Relaxed structures: Immm V3B4(001) on R-3m Ba3As2O8(0001)

10 cells of V3B4(001) on 3 of Ba3As2O8(0001), with [100] along [1-210]; the film is strained by −1.1% and −3.1% in the plane and +0.8% along its normal. The learned potential PET-MAD placed the film on the substrate, for up to three pairs of terminations. DFT then relaxed up to 6 Å on each side of the interface, with the rest of the substrate held and the rest of the film rigid, and the same atoms of each slab alone.

The interface (18 As, 80 B, 27 Ba, 72 O and 60 V atoms), relaxed in r2SCAN+rVV10:
257
Lattice="5.7519 0 0 -2.8759 14.9438 0 0 0 48" pbc="T T F"
Ba 2.88 4.979 7.329
Ba 0.004 9.96 7.329
Ba -2.872 14.941 7.329
O 2.861 0.076 7.756
O 4.256 2.444 7.764
O 1.511 2.469 7.766
O -0.015 5.057 7.756
O 1.38 7.425 7.764
O -1.365 7.45 7.766
O 2.861 10.039 7.756
O -1.496 12.407 7.764
O 1.511 12.431 7.766
As 2.876 1.66 8.357
As 0.001 6.641 8.357
As 2.876 11.622 8.357
Ba 0.002 3.325 9.843
O 2.876 4.978 9.785
Ba 2.877 8.307 9.843
O 0 9.959 9.785
Ba 0.001 13.288 9.843
O -2.876 14.941 9.785
O 2.876 1.651 10.052
O 0 6.632 10.052
O 2.876 11.613 10.052
As 0 0 11.478
As 2.876 4.981 11.478
As 0 9.963 11.478
O 0 1.603 12.034
O 1.488 4.18 12.034
O 4.264 4.18 12.034
O 2.876 6.584 12.034
O -1.388 9.161 12.034
O 1.388 9.161 12.034
O 0 11.566 12.034
O -1.488 14.142 12.034
O 1.488 14.142 12.034
Ba 2.876 1.66 12.602
Ba 0 6.642 12.602
Ba 2.876 11.623 12.602
Ba 0 3.321 14.249
Ba 2.876 8.302 14.249
Ba 0 13.283 14.249
O 1.388 0.802 14.817
O 4.364 0.802 14.817
O 2.876 3.378 14.817
O 1.488 5.783 14.817
O 4.264 5.783 14.817
O 0 8.36 14.817
O -1.388 10.764 14.817
O 1.388 10.764 14.817
O 2.876 13.341 14.817
As 0 0 15.397
As 2.876 4.981 15.397
As 0 9.963 15.397
O 0 3.321 16.828
O 2.876 8.302 16.828
O 0 13.283 16.828
Ba 2.876 1.66 16.959
Ba 0 6.642 16.959
Ba 2.876 11.623 16.959
O 0 0 17.091
O 2.876 4.981 17.091
O 0 9.963 17.091
As 0 3.321 18.522
As 2.876 8.302 18.522
As 0 13.283 18.522
O 1.388 2.519 19.102
O 4.364 2.519 19.102
O 0 4.924 19.102
O 1.488 7.501 19.102
O 4.264 7.501 19.102
O 2.876 9.905 19.102
O -1.388 12.482 19.102
O 1.388 12.482 19.102
O 0 14.886 19.102
Ba 0 0 19.67
Ba 2.876 4.981 19.67
Ba 0 9.963 19.67
Ba 2.876 1.66 21.317
Ba 0 6.642 21.317
Ba 2.876 11.623 21.317
O 0.002 1.777 21.703
O -0.007 11.737 21.684
O 2.875 6.772 21.78
O 1.395 4.177 21.939
O 4.355 4.171 21.941
O 1.379 14.161 21.944
O -1.483 9.166 21.992
O 1.493 9.181 21.965
O -1.381 14.149 21.997
As 0.001 3.333 22.402
As 0.011 13.268 22.419
As 2.872 8.328 22.474
O 0.006 3.024 24.047
O 0.077 12.912 24.049
Ba -0.023 0.328 24.098
O 2.835 8.073 24.136
Ba 2.873 5.342 24.188
Ba 0.017 10.216 24.171
O -0.031 6.312 24.302
O 2.919 11.076 24.416
O 2.883 0.879 24.816
O 2.884 3.447 25.823
O 2.916 13.514 25.814
As -0.015 6.82 25.937
As 2.906 11.839 25.939
O -0.029 8.496 26.108
As 2.886 1.83 26.237
Ba 0.011 3.725 26.531
Ba 0.019 13.561 26.522
O 4.365 6.136 26.704
O 1.382 6.15 26.673
Ba 2.852 8.55 26.688
O -1.479 11.333 26.827
O 1.525 11.335 26.808
O 1.504 1.455 27.188
O 4.275 1.453 27.176
V 1.481 5.88 28.983
V 4.306 5.88 28.981
V -1.464 11.753 29.007
V 1.507 11.752 29.006
V 1.504 2.724 29.112
V 4.285 2.722 29.112
V -1.442 14.927 29.105
V 1.481 14.926 29.106
V -1.379 8.855 29.203
V 1.43 8.854 29.207
B 0.018 4.319 29.568
B 2.895 4.333 29.65
B 0.02 13.315 29.573
B 2.897 13.334 29.638
B 0.021 7.309 29.665
B 2.897 7.343 29.659
B 2.899 10.315 29.744
B 0.023 10.368 29.718
B 2.895 1.325 29.845
B 0.019 1.379 29.824
B 1.448 4.354 30.567
B 4.342 4.352 30.567
B 1.462 7.314 30.625
B 4.331 7.315 30.624
B -1.41 13.311 30.568
B 1.451 13.31 30.568
B 1.454 1.355 30.72
B 4.337 1.354 30.721
B -1.415 10.349 30.665
B 1.459 10.35 30.666
V 0.02 2.87 31.524
V 2.896 2.867 31.54
V 0.019 5.829 31.491
V 2.896 5.83 31.508
V 0.021 8.831 31.532
V 2.897 8.83 31.543
V 0.021 11.84 31.504
V 2.897 11.835 31.519
V 0.02 14.792 31.532
V 2.896 14.791 31.537
B 1.457 1.36 32.417
B 4.335 1.359 32.417
B 1.456 4.355 32.354
B 4.335 4.355 32.354
B 1.458 7.324 32.373
B 4.335 7.324 32.373
B -1.416 10.339 32.392
B 1.458 10.339 32.392
B -1.417 13.311 32.358
B 1.457 13.311 32.357
B 0.02 1.36 33.346
B 2.896 1.36 33.345
B 0.02 4.355 33.312
B 2.896 4.354 33.309
B 0.02 7.33 33.319
B 2.896 7.33 33.321
B 0.021 10.333 33.331
B 2.897 10.332 33.331
B 0.02 13.31 33.315
B 2.896 13.312 33.314
V 1.458 2.854 34.001
V 4.334 2.854 34.001
V 1.458 5.843 34.001
V 4.334 5.843 34.001
V -1.418 8.832 34.001
V 1.458 8.832 34.001
V -1.418 11.821 34.001
V 1.458 11.821 34.001
V -1.418 14.809 34.001
V 1.458 14.809 34.001
V 0.02 1.36 35.646
V 2.896 1.36 35.646
V 0.02 4.349 35.646
V 2.896 4.349 35.646
V 0.02 7.338 35.646
V 2.896 7.338 35.646
V 0.02 10.326 35.646
V 2.896 10.326 35.646
V 0.02 13.315 35.646
V 2.896 13.315 35.646
B 1.458 2.854 36.326
B 4.334 2.854 36.326
B 1.458 5.843 36.326
B 4.334 5.843 36.326
B -1.418 8.832 36.326
B 1.458 8.832 36.326
B -1.418 11.821 36.326
B 1.458 11.821 36.326
B -1.418 14.809 36.326
B 1.458 14.809 36.326
B 0.02 2.853 37.268
B 2.896 2.853 37.268
B 0.02 5.842 37.268
B 2.896 5.842 37.268
B 0.02 8.831 37.268
B 2.896 8.831 37.268
B 0.02 11.82 37.268
B 2.896 11.82 37.268
B 0.02 14.808 37.268
B 2.896 14.808 37.268
V 1.458 1.36 38.099
V 4.334 1.36 38.099
V 1.458 4.349 38.099
V 4.334 4.349 38.099
V 1.458 7.337 38.099
V 4.334 7.337 38.099
V -1.418 10.326 38.099
V 1.458 10.326 38.099
V -1.418 13.315 38.099
V 1.458 13.315 38.099
B 0.02 2.853 39.002
B 2.896 2.853 39.002
B 0.02 5.842 39.002
B 2.896 5.842 39.002
B 0.02 8.831 39.002
B 2.896 8.831 39.002
B 0.02 11.819 39.002
B 2.896 11.819 39.002
B 0.02 14.808 39.002
B 2.896 14.808 39.002
B 1.46 2.849 39.981
B 4.336 2.849 39.981
B 1.46 5.838 39.981
B 4.336 5.838 39.981
B -1.416 8.826 39.981
B 1.46 8.826 39.981
B -1.416 11.815 39.981
B 1.46 11.815 39.981
B -1.416 14.804 39.981
B 1.46 14.804 39.981
V 0.021 1.358 40.513
V 2.897 1.358 40.513
V 0.021 4.347 40.513
V 2.897 4.347 40.513
V 0.021 7.335 40.513
V 2.897 7.335 40.513
V 0.021 10.324 40.513
V 2.897 10.324 40.513
V 0.021 13.313 40.513
V 2.897 13.313 40.513

The strained slab of Immm V3B4(001) alone (80 B and 60 V atoms), relaxed in r2SCAN+rVV10:
140
Lattice="5.7519 0 0 -2.8759 14.9438 0 0 0 25.6" pbc="T T F"
V 1.459 2.933 7.075
V 4.335 2.933 7.075
V 1.459 5.921 7.075
V 4.335 5.921 7.075
V -1.416 8.91 7.075
V 1.459 8.91 7.075
V -1.417 11.899 7.075
V 1.459 11.899 7.075
V -1.416 14.888 7.075
V 1.459 14.888 7.075
B 0.022 1.438 7.655
B 2.898 1.438 7.655
B 0.022 4.427 7.655
B 2.898 4.427 7.655
B 0.022 7.415 7.655
B 2.898 7.415 7.655
B 0.022 10.404 7.655
B 2.898 10.404 7.655
B 0.022 13.393 7.655
B 2.898 13.393 7.655
B 1.459 1.438 8.603
B 4.335 1.438 8.603
B 1.459 4.427 8.603
B 4.335 4.427 8.603
B -1.417 7.416 8.603
B 1.459 7.416 8.603
B -1.417 10.405 8.603
B 1.459 10.405 8.603
B -1.417 13.393 8.603
B 1.459 13.393 8.603
V 0.021 2.933 9.501
V 2.897 2.933 9.501
V 0.021 5.921 9.501
V 2.897 5.921 9.501
V 0.021 8.91 9.501
V 2.897 8.91 9.501
V 0.021 11.899 9.501
V 2.897 11.899 9.501
V -2.855 14.888 9.501
V 0.021 14.888 9.501
B 1.459 1.438 10.35
B 4.335 1.438 10.35
B 1.459 4.427 10.35
B 4.335 4.427 10.35
B -1.417 7.416 10.35
B 1.459 7.416 10.35
B -1.417 10.404 10.35
B 1.459 10.404 10.35
B -1.417 13.393 10.35
B 1.459 13.393 10.35
B 0.021 1.438 11.295
B 2.897 1.438 11.295
B 0.021 4.427 11.295
B 2.897 4.427 11.295
B 0.021 7.416 11.295
B 2.897 7.416 11.295
B 0.021 10.404 11.295
B 2.897 10.404 11.295
B 0.021 13.393 11.295
B 2.897 13.393 11.295
V 1.459 2.933 11.975
V 4.335 2.933 11.975
V 1.459 5.921 11.975
V 4.335 5.921 11.975
V -1.417 8.91 11.975
V 1.459 8.91 11.975
V -1.417 11.899 11.975
V 1.459 11.899 11.975
V -1.417 14.888 11.975
V 1.459 14.888 11.975
V 0.021 1.438 13.62
V 2.897 1.438 13.62
V 0.021 4.427 13.62
V 2.897 4.427 13.62
V 0.021 7.416 13.62
V 2.897 7.416 13.62
V 0.021 10.405 13.62
V 2.897 10.405 13.62
V 0.021 13.393 13.62
V 2.897 13.393 13.62
B 1.459 2.933 14.299
B 4.335 2.933 14.299
B 1.459 5.921 14.299
B 4.335 5.921 14.299
B -1.417 8.91 14.299
B 1.459 8.91 14.299
B -1.417 11.899 14.299
B 1.459 11.899 14.299
B -1.417 14.888 14.299
B 1.459 14.888 14.299
B 0.021 2.931 15.241
B 2.897 2.931 15.241
B 0.021 5.92 15.241
B 2.897 5.92 15.241
B 0.021 8.909 15.241
B 2.897 8.909 15.241
B 0.021 11.898 15.241
B 2.897 11.898 15.241
B -2.855 14.886 15.241
B 0.021 14.886 15.241
V 1.459 1.438 16.073
V 4.335 1.438 16.073
V 1.459 4.427 16.073
V 4.335 4.427 16.073
V -1.417 7.416 16.073
V 1.459 7.416 16.073
V -1.417 10.404 16.073
V 1.459 10.404 16.073
V -1.417 13.393 16.073
V 1.459 13.393 16.073
B 0.021 2.931 16.976
B 2.897 2.931 16.976
B 0.021 5.92 16.976
B 2.897 5.92 16.976
B 0.021 8.909 16.976
B 2.897 8.909 16.976
B 0.021 11.897 16.976
B 2.897 11.897 16.976
B -2.855 14.886 16.976
B 0.021 14.886 16.976
B 1.461 2.927 17.955
B 4.337 2.927 17.955
B 1.461 5.916 17.955
B 4.337 5.916 17.955
B -1.415 8.904 17.955
B 1.461 8.904 17.955
B -1.415 11.893 17.955
B 1.461 11.893 17.955
B -1.415 14.882 17.955
B 1.461 14.882 17.955
V 0.022 1.436 18.486
V 2.898 1.436 18.486
V 0.022 4.425 18.486
V 2.898 4.425 18.486
V 0.022 7.414 18.486
V 2.898 7.414 18.486
V 0.022 10.402 18.486
V 2.898 10.402 18.486
V 0.022 13.391 18.486
V 2.898 13.391 18.486
